Relaxed structures: P-1 CaGe2O5(100) on R-3m YOF(0001)

2 cells of CaGe2O5(100) on 6 of YOF(0001), with [011] along [1-210]; the film is strained by +2.9% and −1.1% in the plane and −0.7% along its normal. The learned potential PET-MAD placed the film on the substrate, for up to three pairs of terminations. DFT then relaxed up to 6 Å on each side of the interface, with the rest of the substrate held and the rest of the film rigid, and the same atoms of each slab alone.

The interface (16 Ca, 36 F, 32 Ge, 116 O and 36 Y atoms), relaxed in r2SCAN+rVV10:
236
Lattice="-7.5721 0 0 1.893 -9.8364 0 0 0 53.76" pbc="T T F"
F -3.784 -8.74 7.38
F 0.003 -8.74 7.38
F -5.676 -5.461 7.38
F -1.891 -5.461 7.38
F -3.784 -2.182 7.38
F 0.003 -2.182 7.38
Y -5.679 -7.651 8.443
Y -1.893 -7.651 8.443
Y -3.786 -4.372 8.443
Y 0 -4.372 8.443
Y -5.679 -1.093 8.443
Y -1.893 -1.093 8.443
O -3.784 -6.558 9.014
O 0.002 -6.558 9.014
O -5.677 -3.279 9.014
O -1.891 -3.279 9.014
O -7.571 0 9.014
O -3.785 0 9.014
O -5.678 -7.65 10.699
O -1.893 -7.65 10.699
O -3.785 -4.371 10.699
O 0.001 -4.371 10.699
O -5.678 -1.092 10.699
O -1.893 -1.092 10.699
Y -3.787 -6.557 11.261
Y -0.001 -6.557 11.261
Y -5.68 -3.278 11.261
Y -1.894 -3.278 11.261
Y -3.787 0 11.261
Y -0.001 0 11.261
F -3.786 -8.743 12.321
F 0 -8.743 12.321
F -5.679 -5.465 12.321
F -1.893 -5.465 12.321
F -3.786 -2.186 12.321
F 0 -2.186 12.321
F -3.786 -6.558 13.677
F 0 -6.558 13.677
F -5.679 -3.279 13.677
F -1.893 -3.279 13.677
F -3.786 0 13.677
F 0 0 13.677
Y -3.786 -8.743 14.723
Y 0 -8.743 14.723
Y -5.679 -5.465 14.723
Y -1.893 -5.465 14.723
Y -3.786 -2.186 14.723
Y 0 -2.186 14.723
O -5.679 -7.651 15.279
O -1.893 -7.651 15.279
O -3.786 -4.372 15.279
O 0 -4.372 15.279
O -5.679 -1.093 15.279
O -1.893 -1.093 15.279
O -3.786 -8.743 16.996
O 0 -8.743 16.996
O -5.679 -5.465 16.996
O -1.893 -5.465 16.996
O -3.786 -2.186 16.996
O 0 -2.186 16.996
Y -5.679 -7.651 17.552
Y -1.893 -7.651 17.552
Y -3.786 -4.372 17.552
Y 0 -4.372 17.552
Y -5.679 -1.093 17.552
Y -1.893 -1.093 17.552
F -3.786 -6.558 18.598
F 0 -6.558 18.598
F -5.679 -3.279 18.598
F -1.893 -3.279 18.598
F -3.786 0 18.598
F 0 0 18.598
F -1.889 -7.662 19.952
F -5.676 -7.645 19.958
F -3.791 -4.346 19.962
F 0.019 -4.338 19.966
F -5.661 -1.121 19.971
F -1.909 -1.117 19.968
Y -3.768 -6.562 20.936
Y 1.88 -9.812 20.996
Y 0.008 -6.584 20.992
Y -1.889 -3.265 21.012
Y -5.679 -3.26 21.05
Y -3.775 -0.032 21.067
O -3.771 -8.771 21.54
O -1.866 -5.45 21.494
O -0.018 -8.764 21.562
O -5.674 -5.443 21.56
O 0.002 -2.147 21.589
O -3.785 -2.221 21.665
O -3.749 -6.577 23.106
O 0.015 -6.59 23.239
O -5.682 -9.777 23.254
O -1.811 -3.303 23.313
O -1.908 -9.835 23.392
O -5.766 -3.275 23.417
Y -1.891 -5.496 23.718
Y -3.782 -8.682 23.789
Y -5.629 -5.524 23.777
Y -0.031 -2.07 23.81
Y 0.021 -8.741 23.961
Y -3.733 -2.249 24.002
F -3.719 -4.587 24.716
F -5.466 -7.543 24.798
F -1.847 -1.124 24.863
F -2.077 -7.4 25.044
F -5.912 -0.853 25.126
F -0.271 -4.977 25.386
O 0.106 -8.27 26.215
O -4.199 -2.654 26.241
Ca -1.04 -6.41 26.998
Ca -5.654 -1.303 27.317
Ge 1.21 -8.748 27.441
O -3.289 -5.505 27.369
Ge -3.463 -3.714 27.398
O -0.363 -0.657 27.472
O -4.771 -8.028 27.621
O -1.84 -3.167 27.717
O -2.321 -7.714 28.39
O -7.007 -2.777 28.424
Ge -3.911 -6.739 28.673
Ge -1.052 -1.853 28.729
O 0.185 -8.287 28.843
O -4.569 -3.371 28.774
O -5.509 -5.845 29.006
O -2.67 -0.917 29.015
Ge -6.207 -4.192 29.132
Ge -1.458 -9.082 29.155
O -0.255 -5.245 29.282
O -4.984 -0.301 29.35
O -3.021 -5.651 30.125
O -0.18 -0.734 30.174
O -4.479 -7.863 30.344
Ge -4.402 -9.614 30.427
Ge -1.547 -4.719 30.372
O -1.616 -2.954 30.364
Ca 0.811 -7.031 30.597
Ca -3.91 -2.15 30.584
O -1.461 -8.48 30.868
O -6.172 -3.588 30.851
O -1.009 -5.391 31.951
O -5.74 -0.47 31.98
Ca -3.103 -6.849 32.172
Ca -0.264 -1.931 32.172
Ge -0.854 -9.258 32.314
Ge -5.587 -4.34 32.314
O -5.479 -6.091 32.37
O -2.64 -1.173 32.37
O 0.694 -8.469 32.556
O -4.039 -3.551 32.556
O -2.059 -8.73 33.483
O -4.486 -8.139 33.495
O -6.792 -3.812 33.483
O -1.647 -3.221 33.495
Ge -3.675 -9.735 33.843
Ge -6.041 -7.277 33.843
Ge -0.835 -4.817 33.843
Ge -3.201 -2.358 33.843
O -0.023 -6.413 34.189
O -2.45 -5.823 34.204
O -4.755 -1.495 34.189
O -7.182 -0.904 34.204
O -5.204 -6.087 35.128
O -2.365 -1.169 35.128
O 0.969 -8.462 35.315
O -3.764 -3.544 35.315
Ge -3.657 -5.295 35.372
Ge -0.817 -0.377 35.372
Ca -1.403 -7.704 35.514
Ca -6.136 -2.786 35.514
O -3.534 -9.134 35.699
O -0.694 -4.216 35.699
O -3.123 -6.04 36.886
O -0.283 -1.122 36.886
Ca -5.25 -7.47 37.073
Ca -2.41 -2.551 37.073
Ge -0.161 -4.96 37.215
Ge -4.894 -0.042 37.215
O -0.054 -6.712 37.27
O -4.786 -1.794 37.27
O -1.453 -9.09 37.456
O -6.185 -4.171 37.456
O -4.206 -9.35 38.383
O 0.939 -8.76 38.395
O -1.366 -4.432 38.383
O -3.793 -3.842 38.395
Ge -0.615 -7.897 38.744
Ge -2.982 -5.438 38.744
Ge -5.348 -2.979 38.744
Ge -0.142 -0.519 38.744
O -2.169 -7.034 39.09
O -4.596 -6.443 39.105
O -6.902 -2.116 39.09
O -1.757 -1.525 39.105
O 0.222 -6.707 40.029
O -4.511 -1.789 40.029
O -1.178 -9.083 40.216
O -5.91 -4.165 40.216
Ge -5.803 -5.916 40.272
Ge -2.963 -0.998 40.272
Ca -3.55 -8.325 40.415
Ca -0.71 -3.407 40.415
O -5.68 -9.755 40.6
O -2.841 -4.837 40.6
O -5.204 -6.673 41.725
O -2.364 -1.755 41.725
Ca 0.061 -8.097 41.992
Ca -4.672 -3.178 41.992
O -2.216 -7.281 42.228
Ge -2.29 -5.527 42.172
O -6.948 -2.363 42.228
Ge -7.023 -0.609 42.172
O -3.667 -9.499 42.445
O -0.828 -4.581 42.445
O -3.594 -5.006 43.265
O -0.754 -0.087 43.265
Ge -5.228 -6.064 43.432
Ge -2.389 -1.146 43.432
O -1.17 -9.315 43.59
O -5.903 -4.397 43.59
O 0.708 -6.859 43.75
O -4.024 -1.941 43.75
Ge -2.783 -8.411 43.914
Ge 0.056 -3.493 43.914
O -4.39 -7.442 44.199
O -1.551 -2.524 44.199
O -1.974 -7.086 44.924
O -6.707 -2.168 44.924
O -3.452 -9.64 45.196
Ge -0.33 -6.51 45.202
O -0.613 -4.722 45.196
Ge -5.062 -1.592 45.202
Ca -5.743 -8.857 45.308
Ca -2.904 -3.938 45.308
O 0.584 -7.353 46.366
O -4.149 -2.435 46.366

The strained slab of P-1 CaGe2O5(100) alone (16 Ca, 32 Ge and 80 O atoms), relaxed in r2SCAN+rVV10:
128
Lattice="-7.5721 0 0 1.893 -9.8364 0 0 0 33.6" pbc="T T F"
O 0.332 -7.826 6.732
O -4.4 -2.908 6.732
Ca -0.909 -6.307 7.762
Ca -5.641 -1.389 7.762
Ge 1.252 -8.655 7.899
O -3.206 -5.524 7.901
Ge -3.48 -3.737 7.899
O -0.367 -0.606 7.901
O -4.68 -8.069 8.171
O -1.841 -3.151 8.171
O -2.253 -7.711 8.9
O -6.986 -2.793 8.9
Ge -3.87 -6.749 9.18
Ge -1.03 -1.831 9.18
O 0.224 -8.312 9.358
O -4.509 -3.394 9.358
O -5.489 -5.849 9.49
O -2.649 -0.931 9.49
Ge -1.421 -9.097 9.655
Ge -6.154 -4.179 9.655
O -0.227 -5.235 9.813
O -4.96 -0.317 9.813
O -2.986 -5.672 10.639
O -0.146 -0.754 10.639
Ge -4.372 -9.627 10.901
O -4.44 -7.872 10.856
Ge -1.532 -4.709 10.901
O -1.601 -2.954 10.856
Ca 0.856 -7.048 11.104
Ca -3.876 -2.13 11.104
O -1.443 -8.506 11.371
O -6.176 -3.588 11.371
O -0.988 -5.393 12.467
O -5.72 -0.475 12.467
Ca -3.078 -6.853 12.679
Ca -0.238 -1.934 12.679
Ge -0.829 -9.262 12.821
Ge -5.561 -4.343 12.821
O -5.454 -6.095 12.876
O -2.614 -1.177 12.876
O 0.719 -8.473 13.063
O -4.013 -3.554 13.063
O -2.034 -8.733 13.99
O -4.461 -8.143 14.002
O -6.766 -3.815 13.99
O -1.621 -3.224 14.002
Ge -6.015 -7.28 14.35
Ge -3.176 -2.362 14.35
Ge -3.649 -9.739 14.35
Ge -0.81 -4.82 14.35
O 0.003 -6.417 14.696
O -2.424 -5.826 14.711
O -4.729 -1.499 14.696
O -7.157 -0.908 14.711
O -5.179 -6.09 15.635
O -2.339 -1.172 15.635
O 0.994 -8.466 15.822
O -3.738 -3.547 15.822
Ge -3.631 -5.299 15.879
Ge -0.791 -0.381 15.879
Ca -1.378 -7.708 16.021
Ca -6.11 -2.79 16.021
O -3.508 -9.138 16.206
O -0.669 -4.22 16.206
O -3.098 -6.043 17.393
O -0.258 -1.125 17.393
Ca -5.224 -7.473 17.58
Ca -2.385 -2.555 17.58
Ge -0.136 -4.964 17.722
Ge -4.868 -0.046 17.722
O -0.028 -6.716 17.777
O -4.761 -1.797 17.777
O -1.427 -9.093 17.963
O -6.16 -4.175 17.963
O -4.18 -9.354 18.89
O 0.965 -8.763 18.902
O -1.341 -4.436 18.89
O -3.768 -3.845 18.902
Ge -0.59 -7.901 19.251
Ge -2.956 -5.441 19.251
Ge -5.322 -2.983 19.251
Ge -0.117 -0.523 19.251
O -2.143 -7.038 19.597
O -4.571 -6.447 19.612
O -6.876 -2.119 19.597
O -1.731 -1.529 19.612
O 0.247 -6.711 20.536
O -4.486 -1.793 20.536
O -1.152 -9.086 20.723
O -5.885 -4.168 20.723
Ge -5.778 -5.92 20.779
Ge -2.938 -1.001 20.779
Ca -3.524 -8.329 20.922
Ca -0.685 -3.41 20.922
O -5.655 -9.759 21.107
O -2.815 -4.841 21.107
O -5.179 -6.676 22.232
O -2.339 -1.758 22.232
Ca 0.086 -8.1 22.499
Ca -4.646 -3.182 22.499
O -2.19 -7.285 22.735
Ge -2.265 -5.53 22.679
O -6.923 -2.367 22.735
Ge -6.997 -0.612 22.679
O -3.642 -9.503 22.952
O -0.802 -4.585 22.952
O -3.568 -5.009 23.772
O -0.729 -0.091 23.772
Ge -5.202 -6.068 23.939
Ge -2.363 -1.149 23.939
O -1.145 -9.318 24.097
O -5.877 -4.4 24.097
O 0.734 -6.862 24.257
O -3.999 -1.944 24.257
Ge -2.758 -8.415 24.421
Ge 0.082 -3.497 24.421
O -4.365 -7.446 24.706
O -1.525 -2.528 24.706
O -1.949 -7.09 25.431
O -6.681 -2.172 25.431
O -3.427 -9.644 25.703
Ge -0.304 -6.514 25.709
O -0.587 -4.726 25.703
Ge -5.037 -1.596 25.709
Ca -5.718 -8.86 25.815
Ca -2.878 -3.942 25.815
O 0.609 -7.357 26.873
O -4.123 -2.438 26.873

The interface (16 Ca, 36 F, 32 Ge, 116 O and 36 Y atoms), relaxed in r2SCAN+rVV10:
236
Lattice="-7.5721 0 0 1.893 -9.8364 0 0 0 51.84" pbc="T T F"
F -3.784 -8.74 6.714
F 0.003 -8.74 6.714
F -5.676 -5.461 6.714
F -1.891 -5.461 6.714
F -3.784 -2.182 6.714
F 0.003 -2.182 6.714
Y -5.679 -7.651 7.777
Y -1.893 -7.651 7.777
Y -3.786 -4.372 7.777
Y 0 -4.372 7.777
Y -5.679 -1.093 7.777
Y -1.893 -1.093 7.777
O -3.784 -6.558 8.348
O 0.002 -6.558 8.348
O -5.677 -3.279 8.348
O -1.891 -3.279 8.348
O -7.571 0 8.348
O -3.785 0 8.348
O -5.678 -7.65 10.033
O -1.893 -7.65 10.033
O -3.785 -4.371 10.033
O 0.001 -4.371 10.033
O -5.678 -1.092 10.033
O -1.893 -1.092 10.033
Y -3.787 -6.557 10.595
Y -0.001 -6.557 10.595
Y -5.68 -3.278 10.595
Y -1.894 -3.278 10.595
Y -3.787 0 10.595
Y -0.001 0 10.595
F -3.786 -8.743 11.655
F 0 -8.743 11.655
F -5.679 -5.465 11.655
F -1.893 -5.465 11.655
F -3.786 -2.186 11.655
F 0 -2.186 11.655
F -3.786 -6.558 13.011
F 0 -6.558 13.011
F -5.679 -3.279 13.011
F -1.893 -3.279 13.011
F -3.786 0 13.011
F 0 0 13.011
Y -3.786 -8.743 14.057
Y 0 -8.743 14.057
Y -5.679 -5.465 14.057
Y -1.893 -5.465 14.057
Y -3.786 -2.186 14.057
Y 0 -2.186 14.057
O -5.679 -7.651 14.613
O -1.893 -7.651 14.613
O -3.786 -4.372 14.613
O 0 -4.372 14.613
O -5.679 -1.093 14.613
O -1.893 -1.093 14.613
O -3.786 -8.743 16.33
O 0 -8.743 16.33
O -5.679 -5.465 16.33
O -1.893 -5.465 16.33
O -3.786 -2.186 16.33
O 0 -2.186 16.33
Y -5.679 -7.651 16.886
Y -1.893 -7.651 16.886
Y -3.786 -4.372 16.886
Y 0 -4.372 16.886
Y -5.679 -1.093 16.886
Y -1.893 -1.093 16.886
F -3.786 -6.558 17.932
F 0 -6.558 17.932
F -5.679 -3.279 17.932
F -1.893 -3.279 17.932
F -3.786 0 17.932
F 0 0 17.932
F -5.681 -7.646 19.29
F -1.897 -7.645 19.292
F -3.785 -4.358 19.291
F 0.003 -4.366 19.3
F -5.679 -1.103 19.305
F -1.892 -1.112 19.306
Y -1.934 -9.831 20.331
Y 0.013 -6.536 20.294
Y -1.889 -3.266 20.343
Y -3.798 -6.572 20.358
Y -5.67 -3.3 20.361
Y -7.545 -0.009 20.381
O -0.003 -8.751 20.852
O -3.801 -8.731 20.908
O -5.656 -5.465 20.91
O -1.916 -5.454 20.894
O -3.787 -2.195 20.923
O 0.018 -2.196 20.934
O 0.002 -6.503 22.488
O -5.678 -3.303 22.636
O -1.86 -3.263 22.617
O -3.835 -0.011 22.578
O -3.794 -6.564 22.66
O -7.553 -0.028 22.677
Y -0.062 -8.697 23.035
Y -1.851 -5.492 23.116
Y -3.785 -2.164 23.142
Y -5.687 -5.51 23.221
Y 0.013 -2.237 23.194
Y -3.765 -8.709 23.322
F -1.78 -7.636 24.104
F -5.991 -7.677 24.187
F -3.73 -4.328 24.158
F 0.091 -4.526 24.329
F -5.65 -1.13 24.272
F -1.906 -0.849 24.263
O -4.056 -8.427 25.664
Ca 1.622 -9.819 25.81
O -1.459 -3.007 25.882
O -5.181 -5.685 26.254
Ca -3.188 -4.573 26.308
Ge -4.803 -7.292 26.829
O -1.645 -6.01 26.793
Ca 0.197 -4.609 26.875
O -6.546 -1.2 26.985
Ca -2.666 -9.695 27.097
O -2.107 -0.382 27.173
O 1.223 -8.032 27.256
Ge -1.985 -2.135 27.296
O -3.666 -2.637 27.557
O -3.69 -7.438 28.209
O -1.256 -8.216 28.364
O -6.002 -3.381 28.384
Ge -1.991 -6.547 28.485
O -0.859 -2.594 28.545
Ge 0.346 -8.987 28.668
O -2.934 -4.826 28.712
Ge -6.795 -1.633 28.701
Ge -4.416 -3.872 28.936
O -0.42 -5.497 29.044
O -5.17 -0.622 29.139
O -0.033 -0.018 29.121
O -5.192 -5.253 30.026
O -2.387 -0.315 30.004
O 0.897 -7.75 30.12
Ge 0.786 -6.009 30.214
Ca -4.322 -8.473 30.304
O -3.815 -2.836 30.301
Ge -3.925 -1.069 30.265
Ca -1.417 -3.729 30.421
O -2.241 -6.993 30.49
O -6.859 -2.228 30.593
O 0.233 -5.273 31.74
O -4.499 -0.354 31.74
Ca -0.479 -8.761 31.926
Ca -5.212 -3.843 31.926
O -5.676 -9.519 32.124
Ge -2.728 -6.352 32.068
O -2.836 -4.6 32.124
Ge 0.111 -1.434 32.068
O -4.277 -7.141 32.31
O -1.437 -2.223 32.31
O 0.904 -7.471 33.249
O -1.523 -6.88 33.237
O -3.829 -2.553 33.249
O -6.256 -1.962 33.237
Ge -5.114 -8.333 33.597
Ge 0.092 -5.875 33.597
Ge -2.275 -3.415 33.597
Ge -4.641 -0.957 33.597
O -3.56 -9.197 33.943
O -0.721 -4.278 33.943
O -1.133 -9.787 33.958
O -5.865 -4.869 33.958
O 1.621 -9.523 34.882
O -3.111 -4.605 34.882
O -4.551 -7.148 35.069
Ge -4.659 -5.397 35.126
O -1.712 -2.23 35.069
Ge -1.819 -0.478 35.126
Ca -2.18 -7.906 35.268
Ca -6.912 -2.987 35.268
O -0.049 -6.476 35.453
O -4.782 -1.557 35.453
O -0.46 -9.57 36.641
O -5.192 -4.652 36.641
Ca -5.905 -8.14 36.827
Ca -3.065 -3.222 36.827
O -3.529 -8.898 37.025
Ge -0.582 -5.731 36.969
O -0.69 -3.98 37.025
Ge -5.314 -0.813 36.969
O -2.13 -6.52 37.211
O -6.863 -1.602 37.211
O -4.522 -6.85 38.15
O 0.623 -6.26 38.138
O -1.683 -1.932 38.15
O -4.109 -1.341 38.138
Ge -2.968 -7.713 38.498
Ge -5.334 -5.254 38.498
Ge -0.128 -2.794 38.498
Ge -2.494 -0.336 38.498
O -1.414 -8.576 38.844
O -6.146 -3.658 38.844
O 1.014 -9.167 38.859
O -3.719 -4.248 38.859
O -3.804 -8.902 39.783
O -0.965 -3.984 39.783
Ge -5.337 -9.71 39.98
O -2.4 -6.541 39.992
Ge -2.497 -4.792 39.98
O -7.133 -1.623 39.992
Ca -0.045 -7.252 40.23
Ca -4.778 -2.333 40.23
O -5.591 -5.873 40.308
O -2.752 -0.955 40.308
O 1.717 -8.998 41.501
O -3.015 -4.08 41.501
Ca -3.654 -7.666 41.852
Ge -5.828 -5.104 41.862
Ca -0.814 -2.748 41.852
Ge -2.989 -0.185 41.862
O -1.204 -8.279 42.013
O -5.937 -3.36 42.013
O 0.161 -5.623 42.426
O -4.572 -0.705 42.426
O -4.617 -5.832 42.85
O -1.777 -0.913 42.85
Ge 1.611 -9.702 43.243
Ge -3.121 -4.784 43.243
O -2.312 -6.446 43.271
O -7.045 -1.528 43.271
O -4.404 -8.868 43.748
O -1.564 -3.95 43.748
O 0.71 -8.358 43.935
Ge -0.94 -7.659 43.895
O -4.023 -3.439 43.935
Ge -5.673 -2.741 43.895
Ge -0.229 -4.995 44.144
Ge -4.962 -0.077 44.144
O -1.828 -8.9 44.764
O -6.56 -3.982 44.764
O -0.459 -6.402 45.091
O -5.192 -1.484 45.091

The strained slab of P-1 CaGe2O5(100) alone (16 Ca, 32 Ge and 80 O atoms), relaxed in r2SCAN+rVV10:
128
Lattice="-7.5721 0 0 1.893 -9.8364 0 0 0 33.6" pbc="T T F"
O -4.278 -8.17 7.127
O -1.467 -3.087 7.18
Ca 1.641 -9.711 7.28
Ca -3.113 -4.686 7.401
O -1.692 -6.032 8.249
O -5.131 -5.455 8.162
O -6.466 -1.144 8.292
Ge -4.888 -7.168 8.433
O -2.192 -0.435 8.433
Ca -2.723 -9.467 8.484
Ca 0.158 -4.549 8.456
Ge -2.029 -2.19 8.572
O 1.101 -7.92 8.718
O -3.653 -2.862 8.814
O -3.708 -7.473 9.723
O -1.289 -8.223 9.802
O -6.007 -3.322 9.811
O -0.849 -2.587 9.813
Ge -2.025 -6.529 9.963
Ge -6.764 -1.612 10.018
Ge 0.314 -8.955 10.104
Ge -4.402 -3.944 10.214
O -2.877 -4.868 10.267
O 1.864 -9.827 10.386
O -0.42 -5.511 10.474
O -5.154 -0.605 10.487
O -5.201 -5.263 11.382
O -2.373 -0.344 11.379
O 0.893 -7.771 11.542
Ge 0.798 -6.023 11.62
O -3.827 -2.845 11.608
Ge -3.933 -1.087 11.634
Ca -4.31 -8.533 11.737
Ca -1.43 -3.673 11.776
O -2.201 -7.046 11.915
O -6.894 -2.174 11.947
O 0.235 -5.271 13.121
O -4.498 -0.353 13.121
Ca -0.478 -8.759 13.308
Ca -5.21 -3.841 13.308
Ge -2.727 -6.35 13.45
Ge 0.113 -1.432 13.45
O -5.674 -9.517 13.505
O -2.834 -4.599 13.505
O -4.275 -7.139 13.691
O -1.436 -2.221 13.691
O 0.905 -7.469 14.63
O -1.522 -6.879 14.618
O -3.827 -2.551 14.63
O -6.254 -1.96 14.618
Ge -5.113 -8.332 14.978
Ge 0.094 -5.873 14.979
Ge -2.273 -3.414 14.978
Ge -4.639 -0.955 14.979
O -1.131 -9.786 15.34
O -3.559 -9.195 15.325
O -5.864 -4.868 15.34
O -0.719 -4.277 15.325
O 1.623 -9.522 16.264
O -3.11 -4.603 16.264
O -4.55 -7.146 16.451
Ge -4.657 -5.395 16.507
O -1.71 -2.228 16.451
Ge -1.818 -0.477 16.507
Ca -2.178 -7.904 16.649
Ca -6.911 -2.986 16.649
O -0.047 -6.474 16.834
O -4.78 -1.556 16.834
O -0.458 -9.569 18.022
O -5.191 -4.65 18.022
Ca -5.903 -8.139 18.208
Ca -3.064 -3.22 18.208
O -3.527 -8.896 18.406
Ge -0.58 -5.73 18.35
O -0.688 -3.978 18.406
Ge -5.313 -0.811 18.35
O -2.128 -6.519 18.592
O -6.861 -1.601 18.592
O -4.52 -6.849 19.531
O 0.625 -6.258 19.519
O -1.681 -1.93 19.531
O -4.108 -1.34 19.519
Ge -2.966 -7.711 19.879
Ge -5.332 -5.253 19.879
Ge -0.127 -2.793 19.879
Ge -2.492 -0.334 19.879
O 1.015 -9.165 20.24
O -1.412 -8.574 20.225
O -3.717 -4.247 20.24
O -6.145 -3.656 20.225
O -3.803 -8.901 21.165
O -0.963 -3.983 21.165
Ge -5.335 -9.708 21.362
O -2.399 -6.539 21.373
Ge -2.496 -4.79 21.362
O -7.131 -1.621 21.373
Ca -0.043 -7.25 21.611
Ca -4.776 -2.332 21.611
O -5.59 -5.871 21.689
O -2.75 -0.953 21.689
O 1.719 -8.996 22.882
O -3.014 -4.078 22.882
Ca -3.652 -7.664 23.234
Ge -5.827 -5.102 23.244
Ca -0.813 -2.746 23.234
Ge -2.987 -0.184 23.244
O -1.203 -8.277 23.395
O -5.935 -3.359 23.395
O 0.162 -5.622 23.807
O -4.57 -0.704 23.807
O -4.615 -5.83 24.231
O -1.776 -0.912 24.231
Ge 1.613 -9.701 24.624
Ge -3.12 -4.782 24.624
O -2.31 -6.445 24.652
O -7.043 -1.527 24.652
O -4.402 -8.866 25.13
O -1.563 -3.948 25.13
O 0.711 -8.356 25.316
Ge -0.938 -7.657 25.276
O -4.021 -3.438 25.316
Ge -5.671 -2.739 25.276
Ge -0.228 -4.994 25.526
Ge -4.96 -0.075 25.526
O -1.826 -8.899 26.146
O -6.558 -3.981 26.146
O -0.457 -6.4 26.472
O -5.19 -1.482 26.472
